Relaxed surfaces of Ca2Mg2Zn9Cu6 (R-3m)

Miller indices refer to the conventional cell with roughly a = 8.9 Å, c = 12.9 Å. A slab's termination, or an adsorbate's site, needn't be the most stable one. Unless it was free, the lattice is the bulk crystal's, which may come from another functional.

A (01-12) slab (6 Ca, 18 Cu, 6 Mg and 27 Zn atoms), relaxed in r2SCAN:
57
Lattice="6.6738 0 0 0 8.8933 0 0 0 29.7802" pbc="T T F"
Zn 6.318 2.141 7.699
Mg 0.2 4.829 8.208
Ca 3.677 0.053 8.382
Zn 4.147 3.159 8.507
Zn 4.081 5.83 8.625
Cu 0.578 0.02 8.664
Cu 1.62 2.25 9.139
Cu 1.715 6.78 9.244
Zn 5.929 7.184 9.832
Zn 2.474 4.436 9.955
Zn 5.841 1.546 10.086
Mg 5.305 4.411 10.782
Cu 3.481 2.228 10.871
Cu 3.518 6.636 10.96
Ca 1.453 8.864 11.407
Zn 1.086 3.01 11.538
Cu 4.59 8.845 11.531
Zn 1.107 5.817 11.551
Zn 5.563 6.626 12.384
Zn 5.501 2.263 12.453
Cu 6.485 4.427 13.332
Zn 3.35 1.343 13.387
Ca 3.083 4.418 13.396
Zn 3.362 7.484 13.408
Mg 6.044 8.875 13.806
Cu 0.941 2.216 13.98
Cu 0.93 6.632 13.991
Zn 5.177 2.75 14.89
Zn 5.177 6.097 14.89
Zn 1.84 8.867 14.89
Cu 2.739 2.216 15.8
Cu 2.75 6.632 15.789
Mg 4.31 8.875 15.974
Zn 0.331 1.343 16.393
Ca 0.597 4.418 16.385
Cu 3.869 4.427 16.448
Zn 0.319 7.484 16.373
Zn 4.853 2.263 17.327
Zn 4.792 6.626 17.396
Zn 2.594 3.01 18.242
Zn 2.574 5.817 18.23
Cu 5.764 8.845 18.249
Ca 2.227 8.864 18.373
Cu 0.162 6.636 18.821
Cu 0.199 2.228 18.909
Mg 5.049 4.411 18.998
Zn 4.514 1.546 19.694
Zn 1.206 4.436 19.826
Zn 4.425 7.184 19.948
Cu 1.966 6.78 20.536
Cu 2.06 2.25 20.641
Cu 3.103 0.02 21.116
Zn 6.273 5.83 21.155
Zn 6.207 3.159 21.273
Ca 0.003 0.053 21.398
Mg 3.48 4.829 21.572
Zn 4.037 2.141 22.081

A (01-12) slab (6 Ca, 18 Cu, 6 Mg and 27 Zn atoms), relaxed in r2SCAN with the first 19 atoms held:
57
Lattice="6.6738 0 0 0 8.8933 0 0 0 28.8628" pbc="T T F"
Zn 5.551 2.223 12.43
Zn 5.551 6.67 12.43
Cu 6.477 4.447 13.347
Zn 3.333 1.384 13.359
Zn 3.333 7.51 13.359
Ca 3.006 4.447 13.487
Mg 6.061 0 13.826
Cu 0.931 2.236 13.987
Cu 0.931 6.657 13.987
Zn 1.84 0 14.89
Zn 5.177 2.767 14.89
Zn 5.177 6.126 14.89
Cu 2.749 2.236 15.793
Cu 2.749 6.657 15.793
Mg 4.294 0 15.954
Ca 0.675 4.447 16.294
Zn 0.347 1.384 16.421
Cu 3.877 4.447 16.433
Zn 0.347 7.51 16.421
Mg 1.541 4.447 7.602
Zn 6.308 2.417 7.778
Zn 6.308 6.476 7.778
Ca 3.635 0 8.311
Zn 3.987 3.079 8.513
Zn 3.987 5.815 8.513
Cu 0.503 0 8.607
Cu 1.634 2.193 9.162
Cu 1.634 6.701 9.162
Zn 5.801 1.522 10.032
Zn 5.801 7.371 10.032
Zn 2.631 4.447 10.179
Mg 5.476 4.447 10.586
Cu 3.493 2.226 10.928
Cu 3.493 6.668 10.928
Ca 1.454 0 11.374
Cu 4.547 0 11.568
Zn 1.105 3.025 11.552
Zn 1.105 5.869 11.552
Zn 4.812 2.223 17.38
Zn 4.812 6.67 17.38
Zn 2.595 3.056 18.205
Zn 2.595 5.837 18.205
Cu 5.707 0 18.305
Ca 2.296 0 18.374
Cu 0.178 2.211 18.855
Mg 5.161 4.447 18.858
Cu 0.178 6.682 18.855
Zn 1.236 4.447 19.775
Zn 4.437 1.783 19.948
Zn 4.437 7.11 19.948
Cu 2.02 2.188 20.544
Cu 2.02 6.706 20.544
Cu 3.104 0 21.015
Zn 6.258 3.141 21.148
Zn 6.258 5.752 21.148
Ca 6.661 0 21.263
Mg 3.57 4.447 21.337

A (0001) slab (6 Ca, 18 Cu, 6 Mg and 27 Zn atoms), relaxed in r2SCAN with the first 19 atoms held:
57
Lattice="8.8933 0 0 -4.4467 7.7018 0 0 0 26.7346" pbc="T T F"
Ca 0 5.135 11.773
Zn 2.767 0 12.081
Zn 6.126 0 12.081
Zn -1.384 2.397 12.081
Zn 1.384 2.397 12.081
Zn -3.063 5.305 12.081
Zn 3.063 5.305 12.081
Ca 4.447 2.567 12.388
Mg 0 0 13.464
Cu 4.447 0.015 14.098
Cu 2.236 3.844 14.098
Cu 6.657 3.844 14.098
Zn 0 2.567 14.213
Zn -2.223 6.418 14.213
Zn 2.223 6.418 14.213
Cu 2.236 1.291 14.327
Cu 6.657 1.291 14.327
Cu 4.447 5.12 14.327
Mg 0 5.135 14.961
Ca 0 0 7.399
Zn 3.111 0.162 7.905
Zn 5.783 0.162 7.905
Zn 1.695 2.613 7.905
Zn 7.198 2.613 7.905
Zn 3.032 4.927 7.905
Zn 5.862 4.927 7.905
Ca 0 5.135 7.909
Mg 4.447 2.567 8.587
Cu 0 2.595 9.847
Cu -2.199 6.404 9.847
Cu 2.199 6.404 9.847
Zn 2.292 1.323 9.993
Zn 6.601 1.323 9.993
Zn 4.447 5.055 9.993
Cu -2.22 3.853 10.127
Cu 2.22 3.853 10.127
Cu 0 7.698 10.127
Mg 0 0 10.638
Ca 4.447 2.567 16.1
Zn -1.406 2.762 16.282
Zn 1.406 2.762 16.282
Zn -2.758 5.103 16.282
Zn 2.758 5.103 16.282
Zn -1.352 7.539 16.282
Zn 1.352 7.539 16.282
Ca 0 0 16.714
Cu 2.336 1.349 18.179
Cu 6.557 1.349 18.179
Cu 4.447 5.004 18.179
Cu 0 2.644 18.337
Cu -2.157 6.38 18.337
Cu 2.157 6.38 18.337
Zn 4.447 0.02 18.517
Zn 2.241 3.841 18.517
Zn 6.652 3.841 18.517
Mg 0 5.135 19.363
Mg 4.447 2.567 19.507

A (10-11) slab (8 Ca, 24 Cu, 8 Mg and 36 Zn atoms), relaxed in r2SCAN:
76
Lattice="8.8933 0 0 0 9.9533 0 0 0 28.2159" pbc="T T F"
Zn 4.447 5.34 7.66
Ca 4.447 2.128 8.135
Ca 0 6.605 8.14
Cu 2.286 4.679 8.683
Cu 6.607 4.679 8.683
Cu 2.424 9.845 8.661
Cu 6.469 9.845 8.661
Zn 1.345 2.203 8.763
Zn 7.548 2.203 8.763
Zn 3.105 7.238 8.776
Zn 5.788 7.238 8.776
Mg 0 9.683 9.322
Cu 0 4.153 9.735
Cu 4.447 9.202 9.801
Mg 4.447 4.657 10.211
Zn 2.936 1.075 10.82
Zn 5.957 1.075 10.82
Zn 1.638 6.014 10.771
Zn 7.255 6.014 10.771
Zn 2.153 8.546 10.791
Zn 6.741 8.546 10.791
Zn 2.131 3.48 10.911
Zn 6.762 3.48 10.911
Mg 0 1.81 11.414
Mg 4.447 7.148 11.473
Cu 0 7.787 11.8
Cu 4.447 2.752 12.002
Zn 3.061 4.772 12.881
Zn 5.832 4.772 12.881
Zn 1.422 9.707 12.909
Zn 7.471 9.707 12.909
Cu 2.191 7.229 13.015
Cu 6.702 7.229 13.015
Cu 2.225 2.232 13.095
Cu 6.669 2.232 13.095
Ca 0 4.821 13.075
Ca 4.447 9.888 13.204
Zn 0 1.465 14.117
Zn 4.447 6.522 14.099
Ca 0 8.053 15.012
Ca 4.447 3.167 15.141
Cu 2.222 5.755 15.121
Cu 6.671 5.755 15.121
Cu 2.255 0.758 15.201
Cu 6.638 0.758 15.201
Zn 1.385 3.215 15.335
Zn 7.508 3.215 15.335
Zn 3.024 8.233 15.307
Zn 5.869 8.233 15.307
Cu 0 5.235 16.214
Cu 4.447 0.2 16.416
Mg 0 0.839 16.743
Mg 4.447 6.177 16.802
Zn 2.316 4.507 17.304
Zn 6.578 4.507 17.304
Zn 2.808 1.974 17.445
Zn 6.085 1.974 17.445
Zn 1.511 6.913 17.396
Zn 7.382 6.913 17.396
Zn 2.294 9.395 17.425
Zn 6.599 9.395 17.425
Mg 0 3.33 18.005
Cu 0 8.739 18.415
Cu 4.447 3.834 18.481
Mg 4.447 8.258 18.894
Zn 1.341 0.749 19.44
Zn 7.552 0.749 19.44
Cu 2.161 3.309 19.533
Cu 6.733 3.309 19.533
Zn 3.101 5.784 19.453
Zn 5.792 5.784 19.453
Cu 2.022 8.096 19.555
Cu 6.871 8.096 19.555
Ca 4.447 1.382 20.076
Ca 0 5.859 20.081
Zn 0 2.647 20.556

A (01-11) slab (10 Ca, 30 Cu, 10 Mg and 45 Zn atoms), relaxed in r2SCAN with the first 27 atoms held:
95
Lattice="8.8933 0 0 -4.4467 14.93 0 0 0 25.945" pbc="T T F"
Mg 4.447 3.513 11.451
Cu 0 4.064 11.765
Zn 0 14.107 11.837
Cu 4.447 9.221 11.909
Mg 0 9.772 12.223
Ca 0 0.74 12.778
Zn 3.063 1.092 12.79
Zn 5.83 1.092 12.79
Zn 2.223 3.492 12.937
Zn 6.67 3.492 12.937
Cu -2.236 8.367 12.884
Cu 2.236 8.367 12.884
Zn -2.767 10.957 12.937
Zn 2.767 10.957 12.937
Cu -2.236 13.547 12.989
Cu 2.236 13.547 12.989
Zn -1.384 5.892 13.083
Zn 1.384 5.892 13.083
Ca 4.447 6.244 13.095
Mg 0 12.142 13.65
Zn 0 7.806 14.036
Cu 4.447 12.692 13.965
Cu 4.447 2.92 14.108
Mg 0 3.471 14.423
Ca 4.447 9.369 14.977
Zn -1.384 9.721 14.99
Zn 1.384 9.721 14.99
Mg 4.449 11.721 7.359
Cu 0 6.972 7.841
Ca 0.001 13.106 8.18
Zn 2.056 1.212 8.474
Zn 6.84 1.215 8.467
Ca 0 3.926 8.526
Zn -1.556 8.765 8.46
Zn 1.557 8.766 8.458
Zn -2.999 13.69 8.59
Zn 3.001 13.693 8.588
Cu 2.164 6.228 8.679
Cu 6.731 6.228 8.681
Cu -2.309 11.209 8.726
Cu 2.314 11.21 8.729
Zn 3.117 3.551 8.835
Zn 5.777 3.553 8.835
Mg 4.447 9.122 8.895
Zn 4.447 5.603 9.519
Cu 0.001 10.415 9.574
Cu 0 0.552 9.701
Mg 4.449 1.118 9.773
Ca 0.001 7.062 10.598
Zn 1.615 2.349 10.733
Zn 7.275 2.346 10.733
Zn 3.072 7.378 10.706
Zn 5.824 7.379 10.706
Zn -2.276 9.781 10.732
Zn 2.276 9.78 10.732
Cu -2.211 14.712 10.729
Cu 2.21 14.712 10.73
Cu 2.204 4.934 10.818
Cu 6.688 4.933 10.818
Zn -1.365 12.204 10.901
Zn 1.364 12.205 10.899
Ca 4.447 12.345 10.854
Cu 2.251 2.033 15.047
Cu 6.642 2.035 15.048
Zn 2.834 4.631 15.135
Zn 6.059 4.633 15.135
Cu 2.201 7.183 15.149
Cu 6.693 7.183 15.149
Zn -2.255 12.132 15.149
Zn 2.257 12.13 15.149
Zn -3.072 14.511 15.18
Zn 3.071 14.51 15.18
Ca -0.001 14.837 15.277
Mg -0.002 5.848 16.126
Zn 0 1.45 16.203
Cu 4.446 6.398 16.188
Cu 0 11.559 16.371
Mg 4.446 12.488 16.89
Zn 1.357 3.419 17.055
Zn 7.537 3.417 17.056
Cu -2.308 10.679 17.148
Cu 2.306 10.68 17.15
Cu 2.253 0.807 17.232
Cu 6.639 0.807 17.23
Zn 2.977 8.161 17.324
Zn 5.914 8.159 17.325
Ca 4.446 3.046 17.358
Zn 2.391 5.736 17.422
Zn 6.499 5.732 17.426
Zn -1.672 13.228 17.435
Zn 1.673 13.228 17.433
Ca -0.001 8.795 17.692
Cu 4.447 0.01 18.033
Zn 4.446 10.049 18.087
Mg -0.001 0.092 18.523

A (11-20) slab (6 Ca, 18 Cu, 6 Mg and 27 Zn atoms), relaxed in r2SCAN with the first 19 atoms held:
57
Lattice="6.6738 0 0 1.4967 9.8401 0 0 0 26.9763" pbc="T T F"
Zn 2.592 3.389 11.957
Zn 5.578 6.451 11.957
Zn 0 0 12.252
Cu 2.428 0.903 12.784
Zn 0.374 2.46 12.796
Cu 4.994 4.017 12.809
Cu 3.176 5.823 12.809
Zn 1.123 7.38 12.796
Cu 5.742 8.937 12.784
Zn 0.748 4.92 13.34
Zn 4.83 1.531 13.636
Zn 3.34 8.309 13.636
Zn 3.337 0 15.02
Mg 0.883 1.064 15.02
Cu 6.122 3.377 15.02
Ca 2.92 3.517 15.02
Ca 5.251 6.324 15.02
Cu 2.048 6.463 15.02
Mg 7.287 8.776 15.02
Zn 4.597 1.617 7.773
Zn 3.573 8.223 7.773
Zn 0.748 4.92 8.024
Zn 7.007 2.416 8.251
Zn 1.163 7.424 8.251
Cu 5.049 4.017 8.402
Cu 3.122 5.823 8.402
Cu 2.363 0.797 8.455
Cu 5.807 9.044 8.455
Zn 0 0 8.862
Zn 2.649 3.326 8.874
Zn 5.521 6.514 8.874
Zn 4.085 4.92 10.545
Ca 4.487 1.408 10.626
Cu 1.277 1.557 10.573
Mg 6.554 3.841 10.576
Mg 1.617 5.999 10.576
Cu 6.894 8.284 10.573
Ca 3.684 8.432 10.626
Zn 4.845 1.518 16.392
Zn 3.325 8.322 16.392
Zn 0.748 4.92 16.71
Cu 2.477 0.914 17.242
Zn 7.028 2.506 17.2
Zn 1.143 7.334 17.2
Cu 5.693 8.926 17.242
Cu 4.982 4.001 17.263
Cu 3.189 5.839 17.263
Zn 0 0 17.7
Zn 2.559 3.415 18.153
Zn 5.611 6.425 18.153
Cu 1.253 1.516 19.253
Cu 6.917 8.324 19.253
Ca 4.511 1.415 19.496
Zn 4.085 4.92 19.475
Ca 3.659 8.425 19.496
Mg 6.594 3.798 19.605
Mg 1.577 6.042 19.605

A (01-15) slab (10 Ca, 30 Cu, 10 Mg and 45 Zn atoms), relaxed in r2SCAN with the first 34 atoms held:
95
Lattice="8.8933 0 0 4.4467 13.5259 0 0 0 27.0594" pbc="T T F"
Cu 4.447 3.382 11.669
Ca 8.893 8.807 11.669
Cu 2.236 2.098 11.854
Cu 6.657 2.098 11.854
Zn 3.063 9.066 11.907
Zn 5.83 9.066 11.907
Mg 8.893 3.596 12.267
Zn 8.893 0.923 12.365
Mg 4.447 11.777 12.464
Zn 7.51 6.306 12.824
Zn 10.277 6.306 12.824
Cu 6.683 13.274 12.876
Cu 11.104 13.274 12.876
Ca 4.447 6.565 13.062
Cu 8.893 11.99 13.061
Zn 2.767 4.031 13.579
Zn 6.126 4.031 13.579
Zn 6.67 10.794 13.579
Zn 11.117 10.794 13.579
Ca 4.447 1.498 14.096
Cu 4.447 9.598 14.097
Zn 1.384 1.757 14.334
Zn 7.51 1.757 14.334
Cu 6.657 8.315 14.282
Cu 11.129 8.315 14.282
Mg 8.893 9.812 14.694
Zn 8.893 7.14 14.793
Mg 8.893 4.467 14.892
Cu 2.236 5.965 15.304
Cu 6.657 5.965 15.304
Zn 7.51 12.522 15.251
Zn 10.277 12.522 15.251
Cu 4.447 4.681 15.489
Ca 4.447 12.781 15.489
Mg 8.893 12.648 7.368
Zn 4.447 1.788 7.796
Ca 8.893 8.007 8.061
Mg 4.447 10.122 8.131
Zn 3.058 7.415 8.165
Zn 5.836 7.415 8.165
Cu 2.342 0.65 8.339
Cu 6.551 0.65 8.339
Cu 4.447 12.906 8.512
Zn 6.641 11.735 8.661
Zn 11.145 11.735 8.661
Zn 7.343 5.363 8.753
Zn 10.444 5.363 8.753
Ca 8.893 2.558 9.07
Mg 4.447 5.29 9.394
Cu 8.893 10.793 9.35
Zn 2.99 2.868 9.493
Zn 5.904 2.868 9.493
Cu 6.698 9.431 9.541
Cu 11.088 9.431 9.541
Zn 4.447 8.129 10.114
Zn 1.376 0.039 10.49
Zn 7.517 0.039 10.49
Ca 4.447 0.34 10.602
Cu 6.685 7.083 10.56
Cu 11.101 7.083 10.56
Cu 8.893 5.832 10.685
Zn 2.284 4.616 11.125
Zn 6.609 4.616 11.125
Zn 7.204 11.358 11.19
Zn 10.582 11.358 11.19
Zn 6.137 10.244 15.977
Zn 11.649 10.244 15.977
Zn 2.277 3.478 16.056
Zn 6.616 3.478 16.056
Cu 8.893 2.248 16.49
Ca 4.447 7.719 16.549
Cu 2.218 0.988 16.594
Cu 6.675 0.988 16.594
Zn 7.535 8.077 16.628
Zn 10.251 8.077 16.628
Zn 8.893 13.436 17.054
Cu 6.642 12.151 17.63
Cu 11.145 12.151 17.63
Mg 4.447 2.74 17.722
Zn 3.088 5.251 17.732
Zn 5.805 5.251 17.732
Cu 4.447 10.783 17.811
Ca 8.893 5.468 18.023
Zn 1.583 2.691 18.414
Zn 7.31 2.691 18.414
Zn 6.676 9.846 18.534
Zn 11.111 9.846 18.534
Cu 8.893 8.708 18.631
Cu 6.603 7.388 18.713
Cu 11.184 7.388 18.713
Zn 3.059 0.638 19.002
Zn 5.835 0.638 19.002
Mg 8.893 11.457 19.042
Ca 8.893 0.06 19.103
Mg 4.447 8.619 19.685

A (11-23) slab (8 Ca, 24 Cu, 8 Mg and 36 Zn atoms), relaxed in r2SCAN with the first 27 atoms held:
76
Lattice="6.6738 0 0 -0.7483 14.2184 0 0 0 28.0825" pbc="T T F"
Ca 1.423 10.532 12.281
Cu 1.68 3.464 12.429
Cu 4.626 10.58 12.411
Zn 2.589 5.874 12.503
Zn 5.551 12.984 12.503
Cu 0.552 1.169 12.594
Cu 3.497 8.285 12.576
Ca 3.754 1.217 12.724
Zn 5.925 3.278 13.46
Mg 5.042 6.243 13.501
Zn 1.095 7.702 13.46
Zn 3.333 12.517 13.665
Zn 5.551 8.812 14.041
Cu 0.931 13.534 13.959
Cu 3.497 4.089 14.124
Zn 1.095 5.106 14.418
Zn 5.925 0.127 14.622
Zn 3.333 9.921 14.622
Mg 6.061 11.381 14.582
Ca 1.423 2.188 15.358
Cu 4.626 2.236 15.489
Cu 0.931 9.338 15.506
Zn 5.551 4.64 15.58
Zn 1.84 11.749 15.58
Cu -0.197 7.043 15.671
Cu 2.749 14.159 15.654
Ca 3.006 7.091 15.802
Zn 4.854 0.844 7.788
Mg 0.111 13.629 8.025
Cu 2.32 1.808 8.093
Zn -0.03 2.543 8.436
Zn 4.094 12.523 8.637
Ca 2.182 4.791 9.013
Cu 5.457 4.733 9.423
Zn -0.241 7.096 9.393
Cu 4.244 2.486 9.525
Ca 3.719 9.489 9.516
Cu 1.666 11.797 9.527
Zn 2.444 14.21 9.486
Cu 0.54 9.536 9.73
Zn 5.937 11.625 10.23
Mg 5.95 0.316 10.334
Zn 1.862 1.956 10.478
Zn 4.169 6.616 10.623
Cu 1.716 7.637 10.867
Zn 6.253 2.895 10.994
Cu 3.518 12.446 11.102
Zn 1.079 13.457 11.412
Zn 4.043 4.067 11.518
Mg 0.17 5.481 11.493
Zn 5.869 8.433 11.552
Zn 0.369 13.55 16.548
Zn 5.233 9.161 16.553
Mg 4.256 12.124 16.604
Zn 3.333 4.178 16.687
Zn 5.566 0.515 17.105
Cu 0.938 5.18 17.051
Cu 2.73 9.958 17.216
Zn 0.256 10.993 17.452
Zn 3.281 1.462 17.615
Zn 5.243 6.084 17.597
Mg 5.855 3.129 17.806
Cu 0.897 0.905 18.53
Cu 3.932 8.123 18.452
Zn 1.958 3.44 18.653
Cu 2.838 5.784 18.667
Ca 0.763 8.127 18.655
Zn 4.688 10.519 18.738
Cu 5.624 12.888 18.665
Ca 2.229 12.809 19.07
Zn 0.262 5.11 19.578
Zn 5.155 0.865 19.662
Cu 2.768 1.528 19.998
Zn 4.806 6.448 20.024
Zn 0.33 2.492 20.333
Mg 4.281 3.709 20.341

A (10-14) slab (8 Ca, 24 Cu, 8 Mg and 36 Zn atoms), relaxed in r2SCAN with the first 28 atoms held:
76
Lattice="8.8933 0 0 0 11.1189 0 0 0 26.2973" pbc="T T F"
Cu 2.236 5.235 11.23
Cu 6.657 5.235 11.23
Zn 3.063 9.804 11.766
Zn 5.83 9.804 11.766
Cu 4.447 4.144 11.931
Mg 4.447 1.429 12.124
Ca 0 9.764 12.115
Zn 2.223 2.901 12.323
Zn 6.67 2.901 12.323
Mg 0 4.374 12.523
Ca 4.447 7.157 12.532
Cu 0 1.658 12.715
Zn 1.384 7.117 12.881
Zn 7.51 7.117 12.881
Cu 2.211 0.567 13.416
Cu 6.683 0.567 13.416
Zn 2.767 4.904 13.8
Zn 6.126 4.904 13.8
Zn 4.447 10.464 13.8
Cu 2.211 9.241 14.184
Cu 6.683 9.241 14.184
Zn 1.384 2.691 14.719
Zn 7.51 2.691 14.719
Cu 0 8.15 14.884
Ca 4.447 2.651 15.068
Mg 0 5.434 15.077
Zn 2.223 6.907 15.276
Zn 6.67 6.907 15.276
Zn 4.447 2.295 7.899
Cu 2.381 3.744 7.904
Cu 6.512 3.744 7.904
Mg 4.447 10.684 7.963
Zn 2.941 7.992 8.141
Zn 5.952 7.992 8.141
Cu 2.291 1.258 8.521
Cu 6.602 1.258 8.521
Zn 1.409 5.902 8.669
Zn 7.484 5.902 8.669
Mg 0 8.415 8.667
Ca 4.447 5.599 9.075
Cu 0 0.129 9.211
Zn 2.129 10.039 9.366
Zn 6.765 10.039 9.366
Ca 0 3.216 9.53
Cu 4.447 8.809 9.923
Zn 3.135 3.044 10.061
Zn 5.759 3.044 10.061
Cu 2.182 7.711 10.536
Cu 6.711 7.711 10.536
Zn 0 6.452 10.76
Zn 1.696 0.895 10.924
Zn 7.197 0.895 10.924
Ca 0 0.067 15.554
Cu 4.447 5.657 15.572
Mg 4.447 8.477 15.663
Zn 3.026 0.018 15.764
Zn 5.867 0.018 15.764
Cu 2.296 4.553 16.312
Cu 6.597 4.553 16.312
Zn 0 3.218 16.671
Zn 1.824 8.91 16.799
Zn 7.069 8.91 16.799
Cu 2.265 2.133 17.164
Cu 6.628 2.133 17.164
Cu 4.447 0.827 17.684
Zn 3.161 6.6 17.656
Zn 5.733 6.6 17.656
Ca 0 6.911 18.159
Cu 0 10.002 18.15
Zn 2.237 11.026 18.252
Zn 6.656 11.026 18.252
Ca 4.447 3.796 18.529
Zn 1.332 4.21 18.545
Zn 7.562 4.21 18.545
Mg 4.447 9.208 18.514
Mg 0 1.533 18.815

A (12-32) slab (8 Ca, 24 Cu, 8 Mg and 36 Zn atoms), relaxed in r2SCAN with the first 29 atoms held:
76
Lattice="9.9533 0 0 1.0036 11.0736 0 0 0 25.3075" pbc="T T F"
Cu 1.258 6.696 10.837
Cu 6.235 6.716 10.822
Mg 6.161 3.996 10.909
Ca 7.041 9.669 11.091
Cu 1.721 4.199 11.181
Zn 3.74 5.906 11.16
Zn 9.953 2.222 11.336
Zn 2.488 1.786 11.66
Zn 7.465 1.786 11.66
Zn 4.977 1.349 11.984
Cu 4.26 10.446 12.139
Ca 8.892 4.976 12.229
Zn 2.24 8.739 12.161
Mg 9.772 10.648 12.412
Cu 4.722 7.949 12.484
Cu 9.699 7.928 12.499
Zn 3.74 3.683 12.809
Zn 5.478 5.537 12.985
Zn 7.216 7.39 13.161
Cu 1.258 3.145 13.472
Cu 6.235 3.125 13.487
Mg 1.185 0.425 13.558
Ca 2.064 6.097 13.741
Cu 6.697 0.627 13.831
Zn 8.717 2.334 13.81
Zn 5.98 9.725 13.986
Zn 3.492 9.288 14.31
Zn 8.469 9.288 14.31
Zn 1.004 8.851 14.634
Zn 4.497 1.458 7.724
Zn 3.642 10.858 7.811
Mg 10.455 7.431 8.099
Zn 6.16 3.372 8.168
Ca 0.797 2.113 8.253
Cu 1.345 10.121 8.334
Cu 6.16 10.165 8.366
Zn 8.653 9.702 8.502
Cu 6.883 7.822 8.692
Zn 5.055 5.67 8.788
Zn 7.601 5.373 8.886
Zn 2.455 5.551 8.892
Zn 6.485 1.101 9.284
Zn 10.029 4.872 9.393
Ca 3.792 8.415 9.428
Cu 8.277 3.026 9.589
Mg 3.654 3.22 9.584
Cu 3.769 0.444 9.945
Cu 8.785 0.464 9.866
Zn 8.698 7.198 10.29
Zn 10.433 9.06 10.34
Zn 2.258 10.962 10.541
Zn 7.258 5.101 14.809
Cu 9.167 6.896 14.815
Ca 3.943 1.404 14.858
Cu 4.72 4.38 15.095
Mg 4.962 7.14 15.109
Cu 9.703 4.396 15.166
Zn 8.728 0.097 15.454
Zn 0.549 2.03 15.572
Zn 2.268 3.853 15.669
Cu 7.212 10.625 16.075
Cu 2.349 10.587 16.159
Cu 2.723 8.037 16.324
Zn 4.776 9.782 16.509
Ca 7.183 2.475 16.644
Zn 0.953 6.234 16.583
Mg 7.179 8.033 16.675
Zn 3.424 5.73 16.943
Zn 5.938 5.307 17.121
Zn 8.476 5.643 17.067
Cu 4.162 3.271 17.246
Cu 4.671 0.84 17.469
Zn 2.329 1.508 17.494
Cu 9.87 0.971 17.577
Ca 10.164 9.055 17.621
Mg 0.454 3.698 17.844

A (02-21) slab (6 Ca, 18 Cu, 6 Mg and 27 Zn atoms), relaxed in r2SCAN with the first 22 atoms held:
57
Lattice="8.8933 0 0 -4.4467 8.9048 0 0 0 26.0822" pbc="T T F"
Zn 2.223 1.671 11.197
Zn 6.67 1.671 11.197
Zn 4.447 6.123 11.197
Zn -3.063 8.214 11.648
Zn 3.063 8.214 11.648
Ca 0 7.87 11.723
Cu 0 1.406 12.474
Cu -2.211 5.865 12.453
Cu 2.211 5.865 12.453
Mg 4.447 2.018 12.642
Zn 1.679 3.342 13.041
Zn 7.214 3.342 13.041
Mg 4.447 4.666 13.44
Cu 2.211 0.819 13.63
Cu 6.683 0.819 13.63
Cu 0 5.278 13.609
Zn -1.384 7.375 14.434
Zn 1.384 7.375 14.434
Ca 4.447 7.719 14.359
Zn 4.447 0.561 14.885
Zn -2.223 5.013 14.885
Zn 2.223 5.013 14.885
Mg -2.862 7.361 7.721
Ca 4.43 4.337 7.998
Zn -1.395 4.859 8.234
Zn 3.327 7.365 8.197
Zn 1.354 4.872 8.277
Cu 2.171 2.6 8.934
Cu 6.748 2.603 8.941
Cu -0.053 6.896 8.894
Zn 5.962 0.058 9.234
Zn 3.025 0.136 9.252
Mg 0.024 0.855 9.362
Cu 4.478 1.999 9.937
Cu 2.116 6.454 10.047
Cu -2.162 6.458 10.069
Ca -0.006 4.161 10.73
Zn 3.086 4.059 10.807
Zn 5.804 4.064 10.802
Ca 0 2.508 15.368
Zn 3.094 2.62 15.362
Zn 5.811 2.612 15.369
Cu 2.112 0.194 15.994
Cu 6.728 0.206 16.021
Cu 4.474 4.703 16.163
Mg -0.008 6.054 16.678
Zn 3.018 6.592 16.842
Zn -2.949 6.647 16.872
Cu 2.155 4.181 17.189
Cu 6.777 4.171 17.179
Cu 4.404 8.697 17.194
Zn 1.512 1.69 17.844
Zn 7.397 1.749 17.859
Zn -1.238 8.459 18.022
Ca 4.452 2.534 18.217
Zn 0.028 3.713 18.222
Mg 1.501 8.311 18.382
